Relaxed structures from a DFT study of a Si dangling bond (backed by two Si and one O) near the interface of SiO2 on Si(001)

They can include metastable forms and reference structures, such as a clean host or a free molecule. Learned potentials proposed many of the starting structures, and made any amorphous part.

A reaction's end (H7O86SSi166, net moment 1 μB), relaxed in r2SCAN:
260
Lattice="12.1738 0 0 0 12.1738 0 -0.3008 0.1299 29.8115" pbc="T T T"
O 5.979 6.067 0.094
Si 9.358 11.237 0.144
O 3.81 1.389 0.202
Si 2.464 8.951 0.414
Si 2.262 0.921 0.541
O 10.418 10.073 0.49
Si 4.491 5.553 0.639
Si 11.736 7.672 0.629
Si 7.113 10.562 0.643
Si 5.285 1.925 0.699
Si 11.91 3.9 0.729
Si 7.465 6.614 0.67
Si 9.563 3.279 0.897
O 9.893 0.294 1.031
Si 2.322 10.981 1.684
Si 3.522 7.338 1.824
Si 6.112 0.083 1.924
Si 1.118 2.43 1.948
Si 7.206 8.581 1.935
Si 10.915 9.417 1.933
Si 8.417 4.962 2.034
Si 12.107 5.861 1.975
Si 4.821 3.737 2.071
Si 9.665 1.394 2.227
Si 4.174 11.559 3.146
Si 5.328 8.003 3.241
Si 0.517 10.414 3.166
Si 2.919 3.137 3.314
Si 1.766 6.636 3.254
Si 9.042 9.085 3.333
Si 7.805 0.686 3.434
Si 6.646 4.282 3.408
Si 10.253 5.552 3.382
Si 11.586 1.782 3.453
Si 1.128 8.544 4.541
Si 3.546 1.216 4.561
Si 5.994 6.174 4.642
Si 4.754 9.8 4.627
Si 10.88 3.677 4.693
Si 2.364 4.914 4.72
Si 8.443 10.957 4.667
Si -0.048 12.106 4.723
Si 7.205 2.479 4.788
Si 9.655 7.336 4.76
Si 1.781 0.605 6.016
Si 5.332 1.827 6.017
Si 0.523 4.303 6.046
Si 4.202 5.523 6.035
Si 11.525 7.967 6.016
Si 2.933 9.15 5.969
Si 6.596 10.361 6.008
Si 10.262 11.551 6.045
Si 9.067 3.068 6.075
Si 7.803 6.728 6.057
Si 9.67 1.223 7.394
Si 1.143 2.45 7.364
Si 4.775 3.67 7.372
Si 8.431 4.896 7.409
Si -0.071 6.133 7.387
Si 3.57 7.349 7.37
Si 7.207 8.553 7.402
Si 10.881 9.75 7.416
Si 2.359 10.96 7.373
Si 5.986 12.187 7.372
Si 7.822 0.628 8.728
Si 11.495 1.851 8.739
Si 2.957 3.072 8.734
Si 6.598 4.262 8.747
Si 10.273 5.515 8.743
Si 1.755 6.723 8.741
Si 4.172 11.566 8.741
Si 5.392 7.929 8.759
Si 9.043 9.136 8.769
Si 0.535 10.388 8.754
Si -0.071 0.047 10.113
Si 3.56 1.24 10.086
Si 7.229 2.448 10.104
Si 10.899 3.687 10.099
Si 2.374 4.896 10.105
Si 5.987 6.08 10.121
Si 9.639 7.295 10.131
Si 1.127 8.543 10.089
Si 4.787 9.756 10.109
Si 8.436 10.989 10.095
Si 5.387 1.842 11.437
Si 9.059 3.091 11.447
Si 11.484 7.912 11.449
Si 2.957 9.124 11.438
Si 10.262 11.617 11.445
Si 1.749 0.654 11.478
Si 0.569 4.271 11.459
Si 4.174 5.485 11.511
Si 7.812 6.662 11.494
Si 6.609 10.388 11.453
Si 9.683 1.29 12.804
Si 4.805 3.631 12.842
Si -0.027 6.091 12.802
Si 7.175 8.529 12.767
Si 10.836 9.756 12.758
Si 2.35 10.953 12.757
Si 5.991 12.22 12.816
Si 1.193 2.484 12.884
Si 8.442 4.845 12.904
Si 3.543 7.333 12.851
Si 7.822 0.759 14.142
Si 8.988 9.162 14.094
Si 0.517 10.294 14.072
Si 4.15 11.544 14.137
Si 11.494 1.912 14.196
Si 10.356 5.485 14.165
Si 1.75 6.669 14.246
Si 5.378 7.969 14.174
Si 3.054 3.004 14.291
Si 6.574 4.223 14.276
Si 9.709 7.36 15.412
Si 8.301 11.038 15.371
Si -0.036 12.168 15.368
Si 5.984 6.157 15.502
Si 1.077 8.518 15.546
Si 3.597 1.098 15.63
Si 10.935 3.711 15.639
Si 2.519 4.877 15.618
Si 4.777 9.774 15.563
Si 7.151 2.389 15.745
Si 10.313 11.295 16.458
Si 7.942 6.595 16.67
Si 1.792 0.1 16.817
Si 11.272 8.373 16.834
Si 2.833 9.351 16.829
Si 6.428 10.933 16.788
Si 8.881 3.584 16.855
Si 0.698 4.308 16.944
Si 5.546 1.048 17.006
Si 4.318 5.573 17.035
O 8.299 5.079 17.196
O 10.729 9.886 17.155
O 2.311 10.814 17.346
O 0.421 5.767 17.619
H 4.813 4.364 17.764
O 7.858 7.636 17.932
O 1.238 0.763 18.206
O 1.029 3.346 18.235
O 3.068 8.43 18.181
O 6.946 10.19 18.188
H 9.695 1.376 18.343
O 9.235 3.09 18.41
O 11.331 7.819 18.376
S 10.156 0.09 18.519
Si 4.156 7.316 18.662
Si 7.043 8.696 18.828
Si 11.726 6.335 18.851
H 8.946 11.767 18.863
O 10.403 5.432 19.019
O 5.543 8.117 18.974
Si 1.576 2.079 19.072
Si 4.615 1.338 19.209
O 3.187 2.16 19.271
Si 9.669 4.132 19.609
O 4.355 12.011 19.817
O 3.724 6.736 20.142
O 5.641 2.131 20.192
O 0.43 6.349 20.187
O 7.85 8.854 20.221
O 8.389 4.621 20.429
O 0.765 1.938 20.474
O 10.72 3.334 20.503
H 2.14 11.019 20.572
O 6.071 5.735 20.799
O 8.017 1.479 21.12
H 2.407 7.992 21.101
Si 3.467 11.391 21.054
O 8.71 11.168 21.206
O 10.596 0.872 21.343
Si 11.551 2.194 21.262
Si 4.702 6.363 21.399
Si 6.549 2.039 21.526
Si 7.266 4.933 21.529
Si 8.111 9.702 21.575
Si 0.542 6.962 21.674
O 4.194 10.094 21.692
Si 9.087 0.455 21.782
O 1.72 8.06 21.773
O 6.721 3.529 22.13
O 11.316 7.666 22.053
O 3.346 0.358 22.2
O 5.061 7.699 22.221
O 3.996 5.241 22.318
O 6.705 9.825 22.341
O 9.186 9.029 22.548
O 5.859 1.078 22.64
Si 5.217 9.259 22.611
O 0.777 5.697 22.653
O 11.84 2.725 22.756
O 7.79 5.853 22.755
Si 4.33 1.14 23.211
O 3.896 2.689 23.166
O 9.972 4.58 23.2
Si 10.397 8.237 23.24
O 8.94 0.546 23.383
Si 3.869 4.236 23.583
Si 11.016 3.551 23.883
Si 8.954 5.654 23.865
O 9.75 7.034 24.118
Si 1.082 5.336 24.191
O 11.298 9.153 24.229
O 4.962 9.435 24.207
O 2.446 4.5 24.287
O 11.28 0.253 24.467
O 4.24 0.454 24.68
Si 9.842 0.963 24.657
O 5.039 4.521 24.671
O 10.112 2.55 24.764
O -0.102 4.385 24.774
O 1.173 6.702 25.028
O 1.691 11.999 24.96
O 4.799 7.058 25.141
O 8.374 5.105 25.258
Si 5.428 8.512 25.463
O 7.056 8.502 25.597
Si 0.216 12.168 25.607
Si 11.181 9.384 25.841
Si 3.081 12.283 25.761
Si 4.939 5.621 25.86
O 9.098 0.499 25.982
O 9.585 9.43 26.083
O -0.249 10.761 26.3
Si 1.127 7.392 26.488
O 2.263 8.542 26.517
O 0.309 1.33 26.559
O 11.866 8.142 26.639
Si 8.071 9.27 26.614
O 2.904 1.407 26.722
Si 7.745 5.068 26.743
O 6.275 5.739 26.748
O 3.313 11.017 26.731
O 3.666 5.247 26.759
O 7.461 10.762 26.796
O 4.822 8.984 26.891
O 7.457 3.544 27.181
Si 8.268 12.098 27.221
Si 3.328 9.494 27.271
Si 1.553 1.934 27.459
O 1.742 3.554 27.613
O 1.383 6.213 27.588
O 8.73 5.877 27.746
O 7.243 1.027 27.782
Si 2.472 5.009 27.814
O 8.169 8.472 28.012
Si 7.273 2.517 28.411
O 9.308 11.71 28.389
Si 8.739 7.152 28.787
O 1.269 1.205 28.878
O 3.027 9.398 28.857
H -0.167 4.266 29.13
O 5.879 2.629 29.241
H 6.047 10.48 29.196
O 8.555 2.788 29.348
O 3.161 5.158 29.271
O 10.271 7.424 29.311
O 0.673 8.456 29.805

A reaction's end (H7O86SSi166, net moment 1 μB), relaxed in r2SCAN:
260
Lattice="12.1738 0 0 0 12.1738 0 -0.3008 0.1299 29.8115" pbc="T T T"
O 5.977 6.067 0.099
Si 9.359 11.236 0.128
O 3.811 1.379 0.211
Si 2.467 8.947 0.403
Si 2.26 0.916 0.534
O 10.415 10.072 0.485
Si 4.487 5.549 0.633
Si 11.736 7.672 0.63
Si 7.113 10.558 0.632
Si 5.286 1.915 0.701
Si 11.907 3.899 0.723
Si 7.461 6.619 0.677
Si 9.561 3.274 0.892
O 9.886 0.288 1.028
Si 2.321 10.975 1.678
Si 3.52 7.334 1.819
Si 6.111 0.072 1.923
Si 1.113 2.425 1.942
Si 7.199 8.584 1.938
Si 10.911 9.418 1.928
Si 8.413 4.958 2.029
Si 12.104 5.858 1.974
Si 4.818 3.732 2.066
Si 9.662 1.388 2.223
Si 4.17 11.551 3.141
Si 5.321 8.001 3.24
Si 0.515 10.41 3.161
Si 2.915 3.132 3.308
Si 1.764 6.632 3.251
Si 9.04 9.083 3.33
Si 7.802 0.68 3.431
Si 11.583 1.776 3.447
Si 6.642 4.276 3.403
Si 10.248 5.546 3.378
Si 1.122 8.539 4.535
Si 3.54 1.21 4.554
Si 5.989 6.169 4.636
Si 4.746 9.796 4.625
Si 10.874 3.671 4.686
Si 2.36 4.909 4.714
Si 8.439 10.952 4.664
Si 12.122 12.1 4.718
Si 7.199 2.473 4.781
Si 9.649 7.331 4.754
Si 1.775 0.598 6.011
Si 5.325 1.822 6.009
Si 0.517 4.297 6.038
Si 4.197 5.518 6.029
Si 11.519 7.961 6.011
Si 2.924 9.146 5.965
Si 6.591 10.357 6.003
Si 10.257 11.546 6.04
Si 9.061 3.062 6.068
Si 7.797 6.723 6.051
Si 9.663 1.218 7.388
Si 1.136 2.444 7.357
Si 4.766 3.661 7.367
Si 8.423 4.889 7.401
Si 12.095 6.125 7.381
Si 3.562 7.344 7.366
Si 7.201 8.547 7.4
Si 10.872 9.744 7.41
Si 2.349 10.953 7.373
Si 5.979 12.182 7.367
Si 7.816 0.624 8.721
Si 11.488 1.847 8.731
Si 2.947 3.066 8.728
Si 6.59 4.252 8.737
Si 10.263 5.508 8.736
Si 1.748 6.716 8.732
Si 4.165 11.561 8.734
Si 5.383 7.927 8.754
Si 9.038 9.129 8.764
Si 0.52 10.38 8.751
Si -0.081 0.044 10.105
Si 3.553 1.232 10.079
Si 7.22 2.443 10.097
Si 10.888 3.68 10.094
Si 2.362 4.89 10.094
Si 5.973 6.07 10.106
Si 9.629 7.285 10.126
Si 1.112 8.53 10.082
Si 4.777 9.755 10.101
Si 8.429 10.984 10.088
Si 5.381 1.834 11.432
Si 9.048 3.084 11.446
Si 2.938 9.127 11.424
Si 6.601 10.388 11.446
Si 10.254 11.615 11.441
Si 1.74 0.648 11.471
Si 0.561 4.265 11.454
Si 4.16 5.481 11.499
Si 7.797 6.649 11.48
Si 11.47 7.896 11.453
Si 7.16 8.517 12.746
Si 10.833 9.749 12.744
Si 9.67 1.287 12.806
Si 4.793 3.628 12.834
Si -0.046 6.062 12.822
Si 3.515 7.332 12.827
Si 2.325 10.945 12.757
Si 5.99 12.217 12.817
Si 1.187 2.48 12.871
Si 8.423 4.834 12.902
Si 8.969 9.164 14.048
Si 5.345 7.979 14.139
Si 0.5 10.289 14.081
Si 4.133 11.545 14.119
Si 7.822 0.744 14.153
Si 11.504 1.878 14.172
Si 10.313 5.488 14.165
Si 1.742 6.666 14.24
Si 3.045 3.003 14.278
Si 6.555 4.22 14.269
Si 9.715 7.385 15.382
Si 8.336 11.007 15.362
Si -0.097 12.134 15.381
Si 5.958 6.178 15.463
Si 1.07 8.512 15.543
Si 4.759 9.778 15.543
Si 3.583 1.092 15.616
Si 2.52 4.881 15.603
Si 7.132 2.395 15.743
Si 10.988 3.346 15.974
Si 7.921 6.653 16.606
Si 10.252 11.362 16.608
Si 1.76 0.114 16.796
Si 11.263 8.402 16.833
Si 2.819 9.362 16.825
Si 6.433 10.927 16.752
Si 8.8 3.598 16.948
Si 5.533 1.038 16.987
H 11.093 2.168 16.957
Si 0.751 4.31 16.994
Si 4.315 5.586 17.016
O 8.262 5.132 17.078
O 10.747 9.905 17.145
O 2.297 10.829 17.326
O 0.419 5.788 17.596
H 4.818 4.369 17.723
O 7.838 7.68 17.873
O 1.264 0.83 18.17
O 3.067 8.44 18.174
O 6.883 10.196 18.173
S 9.709 0.385 18.266
O 1.206 3.443 18.308
O 11.326 7.83 18.363
O 8.992 3.242 18.53
Si 4.146 7.316 18.658
H 8.8 11.652 18.679
Si 11.722 6.347 18.837
Si 7.025 8.707 18.808
O 10.399 5.452 18.999
O 5.538 8.098 18.971
Si 1.628 2.098 19.091
Si 4.66 1.306 19.22
O 3.237 2.114 19.318
Si 9.643 4.192 19.663
O 4.418 11.975 19.823
O 3.719 6.724 20.133
O 5.694 2.11 20.179
O 0.433 6.365 20.169
O 7.841 8.851 20.193
O 0.794 1.95 20.473
O 10.737 3.342 20.454
H 2.165 11.038 20.545
O 8.486 4.778 20.596
O 6.077 5.749 20.827
Si 3.492 11.385 21.046
O 8.058 1.51 21.139
H 2.397 8.025 21.108
Si 11.55 2.19 21.214
O 8.696 11.165 21.174
O 10.629 0.852 21.305
Si 4.69 6.358 21.4
Si 6.585 2.045 21.526
Si 8.111 9.703 21.546
Si 7.264 4.973 21.6
Si 9.12 0.443 21.733
Si 0.543 6.956 21.664
O 4.183 10.077 21.7
O 1.713 8.062 21.784
O 6.724 3.539 22.126
O 11.314 7.643 22.06
O 3.376 0.353 22.192
O 5.031 7.691 22.233
O 3.983 5.23 22.311
O 6.705 9.803 22.321
O 9.187 9.023 22.517
O 5.883 1.089 22.642
O 0.793 5.684 22.632
Si 5.218 9.25 22.609
O 11.811 2.736 22.716
O 7.709 5.867 22.878
Si 4.354 1.138 23.205
O 3.9 2.682 23.169
O 9.949 4.605 23.203
Si 10.391 8.24 23.228
O 8.978 0.5 23.345
Si 3.866 4.229 23.579
Si 10.996 3.552 23.849
Si 8.947 5.67 23.903
O 9.74 7.056 24.131
Si 1.079 5.321 24.172
O 11.291 9.164 24.215
O 4.979 9.435 24.208
O 2.445 4.49 24.29
O 11.301 0.256 24.458
Si 9.851 0.949 24.62
O 4.258 0.451 24.676
O 10.098 2.54 24.727
O -0.111 4.373 24.747
O 5.04 4.518 24.664
O 1.17 6.688 25.012
O 1.707 11.999 24.955
O 4.803 7.056 25.142
O 8.434 5.101 25.314
Si 5.439 8.507 25.46
O 7.067 8.491 25.6
Si 0.229 12.166 25.597
Si 11.189 9.385 25.827
Si 3.097 12.28 25.754
Si 4.948 5.617 25.852
O 9.105 0.488 25.954
O 9.597 9.428 26.094
O -0.237 10.76 26.291
Si 1.133 7.385 26.467
O 2.274 8.532 26.502
O 0.321 1.327 26.555
O 11.877 8.141 26.623
Si 8.081 9.264 26.612
O 2.918 1.4 26.723
O 6.285 5.738 26.741
O 3.322 11.012 26.726
Si 7.751 5.062 26.767
O 3.682 5.24 26.762
O 7.469 10.755 26.795
O 4.832 8.979 26.891
O 7.446 3.539 27.194
Si 8.282 12.095 27.198
Si 3.335 9.488 27.257
Si 1.564 1.93 27.45
O 1.75 3.55 27.612
O 1.39 6.21 27.574
O 7.253 1.017 27.771
Si 2.478 5.006 27.803
O 8.72 5.858 27.797
O 8.172 8.468 28.015
Si 7.275 2.5 28.411
O 9.318 11.714 28.377
Si 8.736 7.156 28.801
O 3.024 9.391 28.846
O 1.274 1.205 28.873
H -0.168 4.266 29.125
O 5.883 2.607 29.247
H 6.037 10.471 29.193
O 3.158 5.157 29.269
O 10.27 7.424 29.32
O 8.556 2.772 29.351
O 0.672 8.453 29.808

A reaction's end (H7O86SSi166, net moment 1 μB), relaxed in HSE06:
260
Lattice="12.1738 0 0 0 12.1738 0 -0.3008 0.1299 29.8115" pbc="T T T"
O 0.963 8.333 0.02
O 5.976 6.084 0.12
Si 9.358 11.258 0.148
O 3.809 1.381 0.237
Si 2.454 8.959 0.421
O 10.422 10.109 0.513
Si 2.259 0.926 0.564
Si 4.486 5.565 0.645
Si 11.723 7.686 0.649
Si 5.285 1.921 0.716
Si 7.458 6.628 0.695
Si 7.117 10.572 0.659
Si 11.9 3.91 0.76
Si 9.555 3.297 0.924
O 9.868 0.328 1.024
Si 2.317 10.985 1.7
Si 3.514 7.346 1.831
Si 6.107 0.083 1.944
Si 10.909 9.434 1.947
Si 1.111 2.436 1.968
Si 12.097 5.875 1.995
Si 7.199 8.595 1.954
Si 4.815 3.744 2.073
Si 8.409 4.978 2.057
Si 9.654 1.405 2.239
Si 5.318 8.012 3.249
Si 0.514 10.418 3.18
Si 4.168 11.561 3.157
Si 2.916 3.146 3.321
Si 1.761 6.644 3.264
Si 9.037 9.093 3.346
Si 7.799 0.691 3.448
Si 6.634 4.288 3.417
Si 10.247 5.562 3.398
Si 11.578 1.783 3.46
Si 1.123 8.549 4.549
Si 3.539 1.223 4.563
Si 5.985 6.182 4.645
Si 4.746 9.805 4.636
Si 10.873 3.681 4.695
Si 2.359 4.921 4.725
Si 8.436 10.962 4.677
Si 12.118 12.11 4.732
Si 7.196 2.486 4.794
Si 9.648 7.345 4.771
Si 1.775 0.612 6.017
Si 5.323 1.832 6.018
Si 0.515 4.308 6.045
Si 4.196 5.53 6.037
Si 11.52 7.973 6.022
Si 2.925 9.156 5.974
Si 6.588 10.366 6.012
Si 9.06 3.074 6.075
Si 7.793 6.734 6.058
Si 10.254 11.556 6.05
Si 9.661 1.229 7.39
Si 1.135 2.456 7.36
Si 4.767 3.675 7.368
Si 8.423 4.902 7.404
Si 12.096 6.136 7.383
Si 3.562 7.354 7.371
Si 7.199 8.557 7.402
Si 10.873 9.755 7.417
Si 2.351 10.966 7.372
Si 5.978 12.193 7.37
Si 7.814 0.634 8.721
Si 11.485 1.857 8.73
Si 2.95 3.076 8.726
Si 6.591 4.265 8.738
Si 10.266 5.518 8.735
Si 1.746 6.726 8.735
Si 0.526 10.395 8.749
Si 4.163 11.572 8.735
Si 5.385 7.933 8.755
Si 9.034 9.14 8.764
Si -0.08 0.056 10.102
Si 3.551 1.245 10.075
Si 7.219 2.452 10.094
Si 10.889 3.691 10.087
Si 2.367 4.898 10.094
Si 5.98 6.082 10.109
Si 9.629 7.297 10.12
Si 1.116 8.547 10.076
Si 4.781 9.762 10.097
Si 8.427 10.995 10.084
Si 5.378 1.846 11.424
Si 9.05 3.093 11.433
Si 0.56 4.273 11.442
Si 11.474 7.913 11.433
Si 2.948 9.129 11.416
Si 6.601 10.395 11.44
Si 10.252 11.625 11.428
Si 1.738 0.661 11.463
Si 4.169 5.483 11.495
Si 7.803 6.661 11.48
Si 7.166 8.532 12.741
Si 10.829 9.762 12.733
Si 2.343 10.958 12.728
Si 9.672 1.294 12.786
Si 4.795 3.631 12.828
Si -0.04 6.09 12.779
Si 3.535 7.335 12.819
Si 5.986 12.227 12.804
Si 1.183 2.487 12.869
Si 8.428 4.843 12.889
Si 0.515 10.291 14.037
Si 7.814 0.768 14.129
Si 10.346 5.479 14.141
Si 5.366 7.973 14.138
Si 8.982 9.167 14.062
Si 4.139 11.552 14.109
Si 11.481 1.917 14.174
Si 1.745 6.666 14.207
Si 3.042 3.007 14.274
Si 6.562 4.22 14.261
Si 8.289 11.037 15.343
Si -0.036 12.166 15.326
Si 9.705 7.364 15.371
Si 5.968 6.165 15.464
Si 1.082 8.514 15.501
Si 4.767 9.78 15.521
Si 3.584 1.097 15.607
Si 10.912 3.708 15.62
Si 2.503 4.886 15.591
Si 7.141 2.392 15.737
Si 10.321 11.256 16.401
Si 7.929 6.612 16.617
Si 6.411 10.934 16.749
Si 1.782 0.087 16.786
Si 11.286 8.355 16.786
Si 2.833 9.344 16.788
Si 8.866 3.589 16.864
Si 0.68 4.302 16.906
Si 5.53 1.04 16.978
Si 4.309 5.574 16.999
O 8.281 5.096 17.117
O 10.759 9.872 17.11
O 2.299 10.801 17.306
O 0.399 5.735 17.624
H 4.802 4.36 17.716
O 7.85 7.652 17.878
O 3.078 8.423 18.135
O 6.914 10.185 18.145
O 1.215 0.726 18.189
O 1.035 3.306 18.159
S 10.067 0.247 18.339
O 11.357 7.825 18.332
O 9.185 3.159 18.418
Si 4.155 7.309 18.631
Si 11.708 6.342 18.836
Si 7.033 8.697 18.783
O 5.544 8.099 18.943
H 11.238 12.007 18.864
Si 1.562 2.062 19.028
O 10.36 5.49 19.015
H 9.329 11.503 19.004
Si 4.597 1.316 19.191
O 3.169 2.136 19.231
Si 9.644 4.175 19.596
O 4.323 12.002 19.817
O 3.724 6.742 20.116
O 5.615 2.108 20.177
O 0.401 6.362 20.175
O 7.849 8.866 20.171
O 0.735 1.945 20.422
O 10.724 3.391 20.473
O 8.394 4.658 20.465
H 2.121 11.012 20.602
O 6.069 5.753 20.803
O 7.98 1.468 21.123
H 2.394 7.976 21.068
O 8.719 11.166 21.149
Si 3.451 11.398 21.069
O 10.567 0.885 21.226
Si 11.519 2.217 21.202
Si 4.693 6.374 21.381
Si 6.517 2.034 21.514
Si 7.249 4.938 21.539
Si 8.105 9.704 21.528
Si 9.079 0.457 21.733
Si 0.524 6.983 21.655
O 1.7 8.082 21.724
O 4.186 10.115 21.716
O 11.31 7.693 22.049
O 6.688 3.527 22.1
O 3.325 0.372 22.205
O 5.036 7.711 22.207
O 3.987 5.248 22.293
O 6.702 9.823 22.293
O 9.177 9.04 22.507
O 5.831 1.091 22.642
O 0.769 5.725 22.637
Si 5.219 9.264 22.603
O 11.788 2.703 22.714
O 7.748 5.827 22.794
Si 4.306 1.155 23.216
O 3.875 2.703 23.166
O 9.954 4.585 23.204
Si 10.373 8.25 23.224
O 8.99 0.528 23.337
Si 3.859 4.253 23.563
Si 10.998 3.542 23.854
Si 8.938 5.654 23.874
O 9.719 7.046 24.087
Si 1.069 5.343 24.168
O 11.256 9.164 24.228
O 4.996 9.432 24.201
O 2.44 4.527 24.263
O 11.29 0.261 24.48
Si 9.845 0.955 24.637
O 5.027 4.542 24.648
O 4.219 0.473 24.685
O 10.101 2.542 24.743
O -0.099 4.364 24.728
O 1.149 6.696 25.023
O 1.683 12.005 24.976
O 4.794 7.069 25.157
O 8.399 5.116 25.286
Si 5.428 8.518 25.473
O 7.051 8.511 25.63
Si 0.212 12.167 25.626
Si 3.071 0.117 25.773
Si 11.167 9.382 25.842
O 9.081 0.485 25.949
Si 4.934 5.621 25.853
O 9.579 9.421 26.111
O -0.26 10.757 26.299
Si 1.122 7.389 26.48
O 2.256 8.538 26.514
O 0.309 1.319 26.589
O 11.865 8.142 26.627
Si 8.067 9.277 26.643
O 2.898 1.405 26.742
O 6.272 5.732 26.733
O 3.299 11.018 26.732
Si 7.744 5.078 26.758
O 3.669 5.227 26.752
O 7.465 10.771 26.818
O 4.806 8.999 26.889
O 7.455 3.56 27.205
Si 8.278 12.109 27.218
Si 3.311 9.497 27.271
Si 1.551 1.934 27.48
O 1.743 3.554 27.629
O 1.39 6.21 27.573
O 7.269 1.048 27.78
Si 2.478 5.009 27.812
O 8.71 5.895 27.769
O 8.16 8.485 28.041
Si 7.277 2.527 28.429
O 9.313 11.726 28.391
Si 8.728 7.165 28.811
O 1.272 1.217 28.902
O 3.002 9.403 28.855
H -0.18 4.27 29.159
H 6.042 10.489 29.22
O 5.882 2.608 29.257
O 3.168 5.179 29.265
O 10.257 7.434 29.336
O 8.547 2.82 29.372
